Relaxed surfaces of GaCa7O24LiMg15 (P3m1)

Miller indices refer to the conventional cell with roughly a = 6.2 Å, c = 15.2 Å. A slab's termination, or an adsorbate's site, needn't be the most stable one. Unless it was free, the lattice is the bulk crystal's, which may come from another functional.

A (10-12) slab (21 Ca, 3 Ga, 3 Li, 45 Mg and 72 O atoms), relaxed in r2SCAN with the first 48 atoms held:
144
Lattice="6.2123 0 0 0 18.6095 0 0 0 26.3445" pbc="T T F"
O 3.106 15.603 11.9
Mg 1.541 1.436 12
Mg 4.672 1.436 12
O 0 2.937 11.974
O 3.106 2.942 11.979
O 3.106 12.259 11.986
Ca 1.553 4.628 12.073
Ca 4.659 4.628 12.073
Mg 1.547 7.818 12.132
Mg 4.665 7.818 12.132
O 0 9.314 12.097
O 3.106 9.332 12.133
Mg 1.543 10.817 12.07
Mg 4.669 10.817 12.07
O 0 12.269 12.135
Ca 1.563 13.974 12.11
Ca 4.649 13.974 12.11
Mg 1.557 17.094 12.112
Mg 4.655 17.094 12.112
O 0 18.559 12.077
O 3.106 18.572 12.064
O 0 6.352 12.202
O 3.106 6.351 12.195
O 0 15.63 12.177
O 1.554 1.388 14.172
O 4.658 1.388 14.172
Mg 3.106 9.214 14.224
O 1.453 10.814 14.188
O 4.759 10.814 14.188
O 1.537 17.019 14.249
O 4.675 17.019 14.249
Mg 0 18.49 14.204
Mg 3.106 18.477 14.212
Ca 0 3.073 14.268
Ca 3.106 3.069 14.265
Mg 0 6.271 14.336
Mg 3.106 6.257 14.335
O 1.57 7.793 14.305
O 4.643 7.793 14.305
Mg 0 9.272 14.251
Ga 0 12.436 14.309
Ca 3.106 12.429 14.29
Mg 0 15.535 14.313
O 1.549 4.801 14.391
O 4.663 4.801 14.391
O 1.371 13.865 14.352
O 4.842 13.865 14.352
Li 3.106 15.729 14.445
Ca 1.553 7.791 7.493
Ca 4.659 7.791 7.493
O 0 0.135 7.593
O 0 6.045 7.559
O 3.106 6.05 7.559
O 0 15.303 7.564
Ca 1.543 17.108 7.552
Ca 4.669 17.108 7.552
O 3.106 0.133 7.718
O 0 9.482 7.735
O 0 3.05 7.776
O 3.106 3.055 7.753
Mg 1.555 4.506 7.751
Mg 4.658 4.506 7.751
O 3.106 9.484 7.753
O 3.106 12.378 7.799
Mg 1.55 13.855 7.837
Mg 4.663 13.855 7.837
Mg 1.535 1.547 7.851
Mg 4.677 1.547 7.851
Mg 1.553 10.902 7.882
Mg 4.659 10.902 7.882
O 0 12.375 7.853
O 3.106 15.323 7.885
O 1.553 4.513 9.815
O 4.659 4.513 9.815
Ca 0 6.217 9.838
Ca 3.106 6.221 9.839
Mg 3.106 0.013 9.901
O 1.586 1.518 9.905
O 4.626 1.518 9.905
Mg 0 2.965 9.871
Mg 3.106 2.985 9.864
O 1.555 7.92 9.919
O 4.657 7.92 9.919
Mg 0 9.342 9.926
Mg 3.106 9.353 9.927
Mg 0 12.327 9.918
Mg 3.106 12.373 9.915
O 1.608 13.874 9.859
O 4.605 13.874 9.859
Ca 0 15.568 9.869
Ga 3.106 15.602 9.875
O 1.727 16.996 9.884
O 4.485 16.996 9.884
Li 0 0.171 9.969
O 1.538 10.864 9.958
O 4.674 10.864 9.958
O 0 12.5 16.308
O 3.106 6.228 16.44
Mg 1.536 7.718 16.437
Mg 4.676 7.718 16.437
O 0 15.484 16.424
O 3.106 15.467 16.424
Mg 1.565 16.964 16.413
Mg 4.648 16.964 16.413
Ca 1.553 1.482 16.505
Ca 4.659 1.482 16.505
Mg 1.564 4.705 16.476
Mg 4.648 4.705 16.476
O 0 6.246 16.471
O 0 9.139 16.452
O 3.106 9.145 16.472
Ca 1.518 10.845 16.531
Ca 4.694 10.845 16.531
O 3.106 12.495 16.545
Mg 1.557 13.997 16.456
Mg 4.655 13.997 16.456
O 0 18.423 16.473
O 3.106 18.42 16.464
O 0 3.242 16.555
O 3.106 3.239 16.558
Mg 0 6.114 18.492
Mg 3.106 6.186 18.507
Ga 3.106 9.215 18.499
O 1.58 13.94 18.543
O 4.632 13.94 18.543
Mg 0 15.426 18.495
Mg 3.106 15.402 18.484
Mg 0 3.178 18.61
Mg 3.106 3.193 18.613
O 1.547 4.739 18.599
O 4.665 4.739 18.599
O 1.692 7.71 18.6
O 4.521 7.71 18.6
Mg 3.106 12.446 18.608
Li 0 12.827 18.592
O 1.552 16.855 18.642
O 4.66 16.855 18.642
O 1.554 1.721 18.8
O 4.658 1.721 18.8
O 1.79 10.632 18.764
O 4.422 10.632 18.764
Ca 0 18.522 18.856
Ca 3.106 18.517 18.86
Ca 0 9.273 18.988

A (11-20) slab (28 Ca, 4 Ga, 4 Li, 60 Mg and 96 O atoms), relaxed in r2SCAN:
192
Lattice="10.76 0 0 0 15.1834 0 0 0 27.4765" pbc="T T F"
Ca 7.846 0.566 7.208
Ca 8.305 7.048 7.222
O 6.007 1.683 7.54
O 9.998 5.806 7.542
O 0.682 9.385 7.534
O 2.73 3.882 7.724
Mg 4.319 2.821 7.832
Mg 9.79 10.292 7.83
O 8.074 11.365 7.807
Mg 0.982 4.775 7.906
Mg 6.571 12.688 7.972
O 5.068 13.976 7.973
O 8.016 13.995 8.455
O 8.706 8.772 8.625
Ga 5.14 0.431 8.726
Ca 0.221 7.602 8.662
O 7.154 6.21 8.835
O 8.82 1.514 8.869
Ca 5.222 7.679 8.857
Ca 0.11 15.071 8.918
O 3.607 1.42 9.066
O 3.531 9.066 9.117
Mg 1.725 10.118 9.055
O 1.875 13.737 9.103
Mg 6.98 2.616 9.223
Mg 9.205 4.912 9.197
O 1.793 6.061 9.195
Mg 7.218 10.287 9.243
Mg 3.766 12.852 9.176
Li 1.856 2.729 9.322
O 0.09 3.723 9.302
O 5.259 3.77 9.288
Mg 3.442 4.896 9.335
O 10.626 11.374 9.32
O 5.535 11.559 9.271
Mg 9.023 12.488 9.265
O 6.078 1.125 10.28
O 4.52 6.248 10.439
Ca 8.088 7.562 10.438
Ca 8.064 15.17 10.427
Mg 9.87 2.499 10.522
O 8.043 3.788 10.487
Mg 6.261 5.041 10.485
Ca 2.65 7.598 10.55
O 6.239 9.007 10.467
Mg 4.426 10.207 10.506
Mg 0.964 12.6 10.547
Ca 2.698 0.018 10.565
O 9.862 6.135 10.64
O 0.834 9.007 10.616
O 2.685 11.402 10.612
O 0.74 1.157 10.654
O 9.97 13.85 10.669
Mg 4.417 2.619 10.773
O 2.682 3.758 10.834
Mg 0.897 4.938 10.758
Mg 9.964 10.235 10.834
O 8.067 11.421 10.751
O 4.45 13.718 10.84
Mg 6.143 12.534 10.916
O 9.124 1.212 12.053
Mg 8.943 4.94 12.146
O 7.161 6.139 12.076
Ca 10.752 7.544 12.144
Ca 5.363 7.586 12.104
O 8.935 9.036 12.132
O 7.184 13.759 12.122
Ga 10.742 15.171 12.108
Ca 5.386 0.038 12.181
O 3.568 1.423 12.235
Li 7.171 2.903 12.166
O 5.337 3.747 12.226
O 10.735 3.745 12.222
O 3.562 9.026 12.204
Mg 1.806 10.176 12.173
O 0.009 11.389 12.249
Mg 3.524 12.545 12.181
Mg 8.987 12.621 12.22
O 1.665 13.84 12.191
Mg 1.752 2.568 12.257
Mg 3.543 4.911 12.323
O 1.797 6.124 12.255
Mg 7.179 10.199 12.255
O 5.359 11.372 12.283
O 0.751 1.213 13.478
Mg 9.846 2.553 13.65
O 9.933 13.873 13.557
Ca 8.055 0.03 13.689
O 8.056 3.748 13.657
Mg 6.249 4.936 13.663
O 4.479 6.14 13.711
Ca 8.058 7.558 13.696
O 6.27 9.014 13.715
Mg 4.488 10.179 13.699
O 2.688 11.44 13.705
Mg 0.868 12.608 13.657
Ca 2.675 0.03 13.787
Mg 4.466 2.553 13.827
O 2.676 3.748 13.819
Mg 0.869 4.936 13.814
O 9.859 6.14 13.765
Ca 2.678 7.558 13.78
O 0.89 9.014 13.762
Mg 9.868 10.179 13.777
O 8.068 11.44 13.771
Mg 6.248 12.608 13.82
O 4.553 13.873 13.92
O 6.131 1.213 13.998
O 8.948 1.423 15.241
Mg 7.132 2.568 15.22
Mg 8.923 4.911 15.154
O 7.177 6.124 15.222
Mg 1.799 10.199 15.221
O 5.389 11.389 15.228
O 10.739 11.372 15.194
Ca 0.006 0.038 15.296
Li 1.791 2.903 15.31
O 5.355 3.745 15.254
O 10.717 3.747 15.25
Mg 3.563 4.94 15.331
Ca 5.372 7.544 15.332
O 3.555 9.036 15.344
O 8.942 9.026 15.272
Mg 7.186 10.176 15.303
Mg 8.904 12.545 15.295
Mg 3.607 12.621 15.257
O 7.045 13.84 15.286
O 3.744 1.212 15.423
O 1.781 6.139 15.4
Ca 10.743 7.586 15.372
O 1.804 13.759 15.354
Ga 5.362 15.171 15.368
O 8.062 3.758 16.643
Mg 4.584 10.235 16.642
Mg 0.763 12.534 16.56
O 9.83 13.718 16.637
Mg 9.797 2.619 16.703
Mg 6.277 4.938 16.718
O 2.687 11.421 16.725
O 6.12 1.157 16.822
O 4.482 6.135 16.836
O 4.59 13.85 16.808
Ca 8.078 0.018 16.912
Ca 8.03 7.598 16.927
O 6.214 9.007 16.86
O 8.065 11.402 16.864
Mg 6.344 12.6 16.93
Mg 4.49 2.499 16.955
O 2.663 3.788 16.989
Mg 0.881 5.041 16.992
O 9.9 6.248 17.038
Ca 2.708 7.562 17.038
O 0.859 9.007 17.01
Mg 9.806 10.207 16.971
Ca 2.684 15.17 17.05
O 0.698 1.125 17.196
Mg 8.822 4.896 18.141
Li 7.236 2.729 18.154
O 5.47 3.723 18.174
O 10.639 3.77 18.188
Mg 1.838 10.287 18.234
O 5.246 11.374 18.156
O 0.155 11.559 18.206
Mg 3.643 12.488 18.211
Mg 1.6 2.616 18.254
Mg 3.825 4.912 18.28
O 7.173 6.061 18.282
Mg 9.146 12.852 18.3
O 8.987 1.42 18.411
O 8.911 9.066 18.359
Mg 7.105 10.118 18.421
O 7.255 13.737 18.374
O 3.44 1.514 18.608
O 1.775 6.21 18.642
Ca 10.602 7.679 18.619
Ca 5.49 15.071 18.559
Ga 10.52 0.431 18.751
Ca 5.601 7.602 18.814
O 3.326 8.772 18.851
O 2.636 13.995 19.021
Mg 1.191 12.688 19.505
O 10.448 13.976 19.503
Mg 9.699 2.821 19.644
Mg 6.362 4.775 19.571
Mg 4.41 10.292 19.647
O 2.694 11.365 19.67
O 8.11 3.882 19.753
O 0.627 1.683 19.937
O 4.618 5.806 19.934
O 6.062 9.385 19.942
Ca 2.466 0.566 20.269
Ca 2.925 7.048 20.255

A (10-12) slab (21 Ca, 3 Ga, 3 Li, 45 Mg and 72 O atoms), relaxed in r2SCAN with the first 48 atoms held:
144
Lattice="6.2123 0 0 0 18.6095 0 0 0 26.218" pbc="T T F"
O 1.554 1.388 11.9
O 4.658 1.388 11.9
O 1.453 10.814 11.915
O 4.759 10.814 11.915
Mg 0 18.49 11.931
Mg 3.106 18.477 11.94
Ca 0 3.073 11.996
Ca 3.106 3.069 11.992
O 1.57 7.793 12.032
O 4.643 7.793 12.032
Mg 3.106 9.214 11.951
Mg 0 9.272 11.978
Ga 0 12.436 12.037
Ca 3.106 12.429 12.017
Mg 0 15.535 12.04
O 1.537 17.019 11.976
O 4.675 17.019 11.976
O 1.549 4.801 12.118
O 4.663 4.801 12.118
Mg 0 6.271 12.064
Mg 3.106 6.257 12.062
O 1.371 13.865 12.079
O 4.842 13.865 12.079
Li 3.106 15.729 12.172
O 0 12.492 14.016
O 0 9.148 14.103
Mg 1.566 16.935 14.117
Mg 4.647 16.935 14.117
O 0 18.441 14.096
O 3.106 18.436 14.09
Ca 1.553 1.518 14.19
Ca 4.659 1.518 14.19
Mg 1.559 4.707 14.249
Mg 4.653 4.707 14.249
O 0 6.222 14.25
O 3.106 6.203 14.214
Mg 1.563 7.706 14.187
Mg 4.649 7.706 14.187
Ca 1.543 10.863 14.227
Ca 4.669 10.863 14.227
Mg 1.549 13.983 14.229
Mg 4.663 13.983 14.229
O 3.106 15.448 14.194
O 0 15.461 14.18
O 0 3.24 14.312
O 3.106 3.242 14.318
O 3.106 9.158 14.252
O 3.106 12.519 14.293
Ca 0 15.586 7.321
Ca 0 6.234 7.402
Ca 3.106 6.241 7.405
O 1.551 4.512 7.476
O 4.661 4.512 7.476
O 1.663 13.904 7.537
O 4.549 13.904 7.537
O 1.759 16.939 7.627
O 4.453 16.939 7.627
O 1.598 1.502 7.685
O 4.614 1.502 7.685
Mg 0 2.911 7.653
Mg 3.106 2.936 7.665
O 1.557 7.957 7.657
O 4.656 7.957 7.657
O 1.532 10.88 7.733
O 4.68 10.88 7.733
Mg 0 12.285 7.736
Mg 3.106 12.377 7.706
Mg 3.106 18.592 7.722
Li 0 0.228 7.797
Mg 0 9.352 7.795
Mg 3.106 9.374 7.801
Ga 3.106 15.587 7.78
O 0 2.948 9.726
O 3.106 2.965 9.744
O 3.106 15.62 9.708
Mg 1.544 1.425 9.758
Mg 4.668 1.425 9.758
Ca 1.552 4.66 9.75
Ca 4.66 4.66 9.75
O 0 6.371 9.84
O 3.106 6.373 9.832
Mg 1.547 7.791 9.829
Mg 4.665 7.791 9.829
Mg 1.548 10.816 9.839
Mg 4.664 10.816 9.839
O 3.106 12.267 9.757
Ca 1.545 14.01 9.826
Ca 4.667 14.01 9.826
O 0 15.645 9.817
Mg 1.528 17.089 9.826
Mg 4.684 17.089 9.826
O 3.106 18.544 9.818
O 0 18.55 9.824
O 0 9.298 9.86
O 3.106 9.323 9.886
O 0 12.268 9.894
O 1.568 13.924 16.33
O 4.644 13.924 16.33
Mg 3.106 15.413 16.342
Mg 0 3.137 16.401
Mg 3.106 3.148 16.399
O 1.555 4.702 16.367
O 4.657 4.702 16.367
Mg 0 6.103 16.371
Mg 3.106 6.174 16.369
O 1.685 7.725 16.387
O 4.527 7.725 16.387
Ca 0 9.28 16.432
Mg 3.106 12.438 16.381
Mg 0 15.41 16.351
O 1.553 16.864 16.39
O 4.66 16.864 16.39
Ca 0 18.532 16.424
Ca 3.106 18.535 16.426
O 1.552 1.679 16.47
O 4.66 1.679 16.47
Ga 3.106 9.276 16.465
O 1.744 10.728 16.45
O 4.469 10.728 16.45
Li 0 12.668 16.468
Mg 1.561 4.592 18.428
Mg 4.651 4.592 18.428
Mg 1.54 13.865 18.386
Mg 4.673 13.865 18.386
Mg 1.554 1.628 18.527
Mg 4.658 1.628 18.527
O 0 3.149 18.511
O 3.106 3.134 18.504
O 0 6.061 18.49
O 3.106 9.394 18.493
Mg 1.535 10.957 18.458
Mg 4.678 10.957 18.458
O 0 12.374 18.476
O 3.106 12.379 18.478
O 0 15.29 18.549
O 3.106 6.028 18.584
O 3.106 15.288 18.561
O 0 0.146 18.721
O 3.106 0.142 18.719
O 0 9.445 18.728
Ca 1.559 7.708 18.759
Ca 4.654 7.708 18.759
Ca 1.555 16.965 18.778
Ca 4.658 16.965 18.778

A (10-11) slab (21 Ca, 3 Ga, 3 Li, 45 Mg and 72 O atoms), relaxed in r2SCAN with the first 68 atoms held:
144
Lattice="6.2123 0 0 3.1061 16.1084 0 0 0 30.2586" pbc="T T F"
Mg 1.557 0.345 11.759
Mg 4.655 0.345 11.759
Mg 3.106 8.429 11.779
Mg 6.212 8.443 11.777
O 6.212 14.96 11.96
O 1.549 7.043 12.23
O 4.663 7.043 12.23
O 3.106 15.062 12.22
Ca 3.106 5.342 12.581
Ca 6.212 5.347 12.583
Ca 4.669 13.451 12.607
Ca 7.755 13.451 12.607
O 1.554 3.7 12.95
O 4.658 3.7 12.95
O 6.212 11.766 12.955
O 3.106 11.817 13.095
Mg 3.106 2.248 13.403
Mg 6.212 2.258 13.391
Mg 4.649 10.402 13.429
Mg 7.775 10.402 13.429
O 1.537 0.855 13.835
O 4.675 0.855 13.835
O 3.106 8.963 13.864
O 6.212 8.991 13.894
Mg 1.559 7.534 14.305
Mg 4.653 7.534 14.305
Mg 3.106 15.552 14.301
Li 6.212 15.775 14.375
O 3.106 6.142 14.772
O 6.212 6.139 14.766
O 4.477 13.956 14.794
O 7.948 13.956 14.794
Ca 1.553 4.449 15.118
Ca 4.659 4.449 15.118
Ga 3.106 12.57 15.142
Ca 6.212 12.558 15.125
O 3.106 2.794 15.483
O 6.212 2.801 15.487
O 4.559 10.976 15.467
O 7.866 10.976 15.467
Mg 1.566 1.357 15.918
Mg 4.647 1.357 15.918
Mg 6.212 9.447 15.938
Mg 3.106 9.509 15.948
O 4.676 8.102 16.403
O 7.749 8.102 16.403
O 3.106 16.065 16.38
O 6.212 16.056 16.397
Mg 3.106 6.646 16.848
Mg 4.655 14.656 16.83
Mg 7.769 14.656 16.83
Mg 6.212 6.632 16.85
O 3.106 13.163 17.032
O 1.557 5.246 17.301
O 4.655 5.246 17.301
O 6.212 13.265 17.291
Ca 3.106 3.55 17.654
Ca 6.212 3.545 17.652
Ca 4.649 11.654 17.678
Ca 7.776 11.654 17.678
O 1.552 1.903 18.021
O 4.661 1.903 18.021
O 3.106 9.97 18.026
O 6.212 10.02 18.166
Mg 3.106 0.461 18.462
Mg 6.212 0.451 18.474
Mg 4.669 8.605 18.5
Mg 7.755 8.605 18.5
Ca 6.209 6.546 7.175
Ca 7.655 14.828 7.406
O 1.471 5.208 7.84
O 4.738 5.201 7.844
O 2.921 13.36 7.866
O 6.185 13.506 8.242
Mg 3.105 4.004 8.403
Mg 6.208 3.853 8.499
Mg 4.592 12.216 8.487
Mg 7.724 12.083 8.594
O 4.61 2.543 8.889
O 1.6 2.581 8.912
O 3.108 10.719 8.934
O 6.203 10.707 8.9
O 6.214 7.885 9.247
Mg 4.639 9.363 9.348
Mg 3.073 1.265 9.381
Li 6.309 1.378 9.422
Mg 7.787 9.33 9.358
O 7.538 15.722 9.481
O 3.11 7.999 9.708
O 4.805 15.834 9.736
Ca 1.594 6.258 9.856
Ca 4.621 6.262 9.858
Ca 3.114 14.389 9.942
Ga 6.097 14.447 9.973
O 3.109 4.615 10.428
O 6.211 4.598 10.447
O 7.776 12.663 10.513
O 4.701 12.758 10.454
Mg 1.542 3.181 10.895
Mg 4.676 3.161 10.885
Mg 3.097 11.287 10.935
Mg 6.213 11.321 10.927
O 3.124 1.731 11.38
O 6.205 1.729 11.373
O 7.747 9.841 11.375
O 4.672 9.867 11.373
O 3.105 7.223 18.943
O 6.245 7.196 18.911
O 4.642 15.193 18.892
O 7.77 15.178 18.895
Mg 1.54 5.699 19.336
Mg 4.658 5.717 19.342
Mg 6.171 13.756 19.327
Li 3.144 13.955 19.367
O 3.097 4.33 19.849
O 6.195 4.33 19.807
O 7.492 12.085 19.871
O 4.719 12.222 19.869
Ca 3.097 10.684 20.344
Ga 6.044 10.859 20.343
Ca 1.58 2.612 20.36
Ca 4.606 2.626 20.352
O 4.925 9.28 20.527
O 3.096 0.92 20.56
Mg 3.064 7.58 20.934
Mg 6.227 7.729 20.879
Mg 4.653 15.651 20.9
Mg 7.741 15.672 20.885
O 6.196 1.051 21.027
O 7.825 9.08 20.992
O 1.541 6.325 21.376
O 4.668 6.435 21.364
O 3.07 14.333 21.375
O 6.178 14.309 21.371
Mg 7.713 12.977 21.7
Mg 6.193 4.991 21.752
Mg 4.535 12.877 21.815
Mg 3.063 4.816 21.871
O 6.14 11.538 22.179
O 1.443 3.674 22.408
O 4.713 3.717 22.398
O 2.907 11.697 22.411
Ca 7.656 10.251 22.937
Ca 6.171 2.311 23.042

A (10-13) slab (21 Ca, 3 Ga, 3 Li, 45 Mg and 72 O atoms), relaxed in r2SCAN with the first 56 atoms held:
144
Lattice="6.2123 0 0 3.1061 22.1593 0 0 0 26.3612" pbc="T T F"
Mg 1.547 6.349 11.216
Mg 4.665 6.349 11.216
Mg 3.106 17.399 11.196
Li 6.212 17.563 11.365
O 4.643 18.867 11.428
O 7.781 18.867 11.428
O 3.106 7.833 11.518
O 6.212 7.822 11.479
Mg 1.543 9.3 11.75
Mg 4.669 9.3 11.75
Mg 3.106 20.318 11.675
Mg 6.212 20.303 11.681
O 4.661 21.802 11.943
O 7.764 21.802 11.943
O 3.106 10.73 11.953
O 6.212 10.711 12.101
Ca 3.106 1.271 12.367
Ca 6.212 1.274 12.371
Ca 4.649 12.387 12.414
Ca 7.776 12.387 12.414
O 3.106 14.025 12.531
O 1.549 2.944 12.833
O 4.663 2.944 12.833
O 6.212 13.997 12.808
Mg 4.655 15.444 13.035
Mg 7.769 15.444 13.035
Mg 3.106 4.382 13.066
Mg 6.212 4.396 13.071
O 1.57 5.894 13.341
O 4.643 5.894 13.341
O 3.106 16.903 13.28
O 6.212 16.887 13.29
Mg 3.106 7.303 13.544
Mg 4.672 18.36 13.509
Mg 7.753 18.36 13.509
Mg 6.212 7.354 13.581
O 1.453 8.878 13.825
O 4.759 8.878 13.825
O 3.106 19.84 13.788
O 6.212 19.836 13.781
Ca 3.106 10.441 14.245
Ca 4.659 21.475 14.213
Ca 7.766 21.475 14.213
Ga 6.212 10.444 14.266
O 4.842 11.836 14.59
O 7.583 11.836 14.59
O 3.106 0.98 14.681
O 6.212 0.979 14.674
Mg 1.559 2.43 14.903
Mg 4.653 2.43 14.903
Mg 6.212 13.48 14.883
Li 3.106 13.645 15.051
O 4.675 14.948 15.115
O 7.749 14.948 15.115
O 3.106 3.903 15.165
O 6.212 3.914 15.204
O 1.562 0.636 7.789
O 4.65 0.636 7.789
Li 3.106 21.719 7.823
Mg 6.212 21.686 7.761
O 6.212 12.1 7.864
Mg 6.212 2.14 8.097
Mg 3.106 2.212 8.126
O 3.106 14.548 8.135
O 1.55 3.568 8.215
O 4.662 3.568 8.215
Mg 4.808 13.397 8.158
Mg 7.617 13.397 8.158
O 6.212 14.849 8.273
Ca 6.212 5.339 8.513
Ca 3.106 5.36 8.52
Ca 4.642 16.412 8.526
Ca 7.782 16.412 8.526
O 6.212 18.076 8.766
O 3.106 18.005 9.019
O 1.554 6.906 9.054
O 4.659 6.906 9.054
Mg 4.662 19.247 9.445
Mg 7.762 19.247 9.445
Mg 6.212 8.245 9.493
Mg 3.106 8.289 9.491
Mg 6.212 11.051 9.504
O 3.106 20.803 9.544
O 6.212 20.799 9.5
O 1.565 9.735 9.674
O 4.648 9.735 9.674
Mg 1.511 0.156 9.919
Mg 4.701 0.156 9.919
Mg 3.106 11.153 10.024
O 3.106 1.586 10.088
O 6.212 1.595 10.084
O 4.457 12.867 10.086
O 7.967 12.867 10.086
Ca 1.551 3.321 10.537
Ca 4.661 3.321 10.537
Ga 3.106 14.338 10.575
Ca 6.212 14.408 10.568
O 3.106 4.931 10.847
O 4.457 15.802 10.758
O 7.967 15.802 10.758
O 6.212 4.93 10.856
Mg 3.106 16.373 15.444
Mg 6.212 16.389 15.425
Mg 1.516 5.433 15.525
Mg 4.696 5.433 15.525
O 6.212 6.821 15.631
O 4.662 17.821 15.7
O 7.762 17.821 15.7
O 3.106 6.775 15.752
Ca 3.106 19.452 16.07
Ca 6.212 19.464 16.142
O 6.212 10.182 16.238
Ca 1.535 8.449 16.419
Ca 4.677 8.449 16.419
O 3.106 10.217 16.475
O 4.717 21.133 16.536
O 7.708 21.133 16.536
Mg 4.635 11.588 16.606
Mg 7.789 11.588 16.606
Mg 3.106 0.592 16.654
O 1.567 1.958 16.945
O 4.645 1.958 16.945
O 3.106 13.043 16.91
O 6.212 13.036 16.905
Mg 6.212 0.537 17.064
Mg 4.646 14.425 17.116
Mg 7.779 14.425 17.116
Mg 3.106 3.416 17.181
Mg 6.212 3.412 17.157
O 1.644 4.756 17.54
O 4.568 4.756 17.54
O 3.106 15.834 17.533
O 6.212 15.827 17.534
Ga 3.106 6.308 17.835
Ca 4.665 17.352 18.093
Ca 7.76 17.352 18.093
O 1.713 7.401 18.324
O 4.499 7.401 18.324
O 3.106 18.971 18.307
O 6.212 19.285 18.479
Mg 4.493 20.471 18.502
Mg 7.932 20.471 18.502
Ca 6.212 6.157 18.572
O 3.106 21.746 18.839
